Relaxed structures from a DFT study of Zr at the coincidence interface of Cu(111) with N-terminated WC-type TaN(0001)

They can include metastable forms and reference structures, such as a clean host or a free molecule. Learned potentials proposed many of the starting structures, and made any amorphous part.

A slab (Cu83N36Ta27Zr), relaxed in r2SCAN with the first 30 atoms held:
147
Lattice="7.5849 4.3791 0 -7.5849 4.3791 0 0 0 35.15" pbc="T T F"
Ta 0.838 1.462 13.418
Ta -1.683 2.925 13.418
Ta 3.374 2.925 13.418
Ta -4.218 4.389 13.418
Ta 0.839 4.39 13.418
Ta 5.895 4.39 13.418
Ta -1.69 5.841 13.418
Ta 3.366 5.841 13.418
Ta 0.846 7.304 13.418
N -3.373 2.926 14.565
N 1.684 2.925 14.565
N -0.845 7.305 14.565
N -0.845 1.466 14.683
N -5.901 4.385 14.675
N -0.845 4.385 14.675
N 4.212 4.385 14.675
N -3.373 5.845 14.683
N 1.684 5.845 14.683
Cu 0.448 0.782 16.236
Cu -0.899 2.927 16.236
Cu 4.157 2.927 16.236
Cu -4.612 5.067 16.236
Cu 0.445 5.067 16.236
Cu 5.502 5.067 16.236
Cu -2.08 5.161 16.236
Cu 2.977 5.161 16.236
Cu 1.629 7.306 16.236
Cu -3.373 2.926 16.441
Cu 1.684 2.925 16.441
Cu -0.845 7.305 16.441
N -0.843 1.464 6.497
N -3.372 2.924 6.497
N 1.685 2.924 6.497
N -5.9 4.383 6.497
N -0.844 4.383 6.497
N 4.213 4.383 6.497
N -3.372 5.843 6.497
N 1.685 5.843 6.497
N -0.843 7.303 6.497
Ta 0.84 1.467 7.54
Ta -1.688 2.926 7.54
Ta 3.369 2.926 7.54
Ta -4.216 4.386 7.54
Ta 0.84 4.386 7.54
Ta 5.897 4.386 7.54
Ta -1.688 5.846 7.54
Ta 3.369 5.846 7.54
Ta 0.84 7.305 7.54
N -0.845 1.466 9.105
N -3.373 2.926 9.105
N 1.684 2.926 9.105
N -5.902 4.386 9.105
N -0.845 4.386 9.105
N 4.212 4.386 9.105
N -3.373 5.845 9.104
N 1.683 5.845 9.104
N -0.845 7.305 9.105
Ta 0.841 1.466 10.51
Ta -1.688 2.926 10.51
Ta 3.369 2.925 10.51
Ta -4.216 4.385 10.51
Ta 0.841 4.385 10.51
Ta 5.898 4.385 10.51
Ta -1.687 5.845 10.51
Ta 3.369 5.845 10.51
Ta 0.841 7.305 10.51
N -0.845 1.466 11.932
N -3.373 2.925 11.926
N 1.684 2.925 11.926
N -5.901 4.385 11.931
N -0.844 4.385 11.931
N 4.212 4.385 11.931
N -3.373 5.845 11.932
N 1.684 5.845 11.932
N -0.845 7.304 11.926
Cu -5.899 4.384 18.299
Cu -0.844 4.384 18.3
Cu 4.213 4.383 18.3
Cu -2.099 2.175 18.365
Cu 0.401 2.198 18.368
Cu 2.954 2.175 18.366
Cu -3.355 4.399 18.367
Cu 1.701 4.4 18.368
Cu 6.757 4.401 18.366
Cu -2.127 6.578 18.367
Cu 0.428 6.551 18.364
Cu 2.928 6.577 18.367
Cu -0.843 1.463 20.439
Cu 1.683 1.455 20.414
Cu -4.639 3.658 20.413
Cu -2.098 3.654 20.415
Cu 0.418 3.657 20.412
Cu 2.957 3.654 20.415
Cu 5.474 3.657 20.413
Cu -3.375 5.845 20.431
Cu -0.845 5.834 20.414
Cu 1.685 5.842 20.438
Cu 4.216 5.838 20.408
Cu 0.429 8.028 20.406
Cu 0.429 0.722 22.478
Cu -3.361 2.926 22.477
Cu -0.835 2.927 22.491
Cu 1.69 2.924 22.479
Cu 4.215 2.929 22.491
Cu -4.634 5.116 22.492
Cu -2.108 5.118 22.478
Cu 0.425 5.11 22.491
Cu 2.965 5.118 22.476
Cu 5.486 5.115 22.491
Cu -0.836 7.298 22.478
Cu 1.692 7.299 22.49
Cu 0.428 2.171 24.547
Cu -5.898 4.369 24.548
Cu -3.375 4.389 24.547
Cu -0.855 4.392 24.549
Cu 1.71 4.391 24.547
Cu 6.75 4.366 24.547
Cu -2.113 6.575 24.545
Cu 2.969 6.577 24.547
Cu -2.092 2.198 24.568
Cu 2.943 2.199 24.567
Cu 4.229 4.39 24.551
Cu 0.427 6.559 24.565
Cu -0.888 1.399 26.632
Cu 1.748 1.398 26.634
Cu -2.179 3.636 26.633
Cu 3.039 3.638 26.635
Cu -4.626 3.65 26.613
Cu 5.487 3.651 26.613
Cu -3.35 5.833 26.627
Cu 4.21 5.834 26.63
Cu -0.861 5.918 26.631
Cu 1.723 5.917 26.631
Cu 0.43 8.044 26.628
Zr 0.429 3.65 26.885
Cu 0.431 0.775 28.672
Cu -3.387 2.9 28.689
Cu 4.25 2.9 28.689
Cu -4.595 5.096 28.688
Cu -2.058 5.088 28.672
Cu 2.921 5.088 28.674
Cu 5.456 5.097 28.689
Cu -0.829 7.332 28.687
Cu 1.69 7.332 28.688
Cu -0.887 2.889 29.001
Cu 1.751 2.887 28.997
Cu 0.43 5.172 28.998
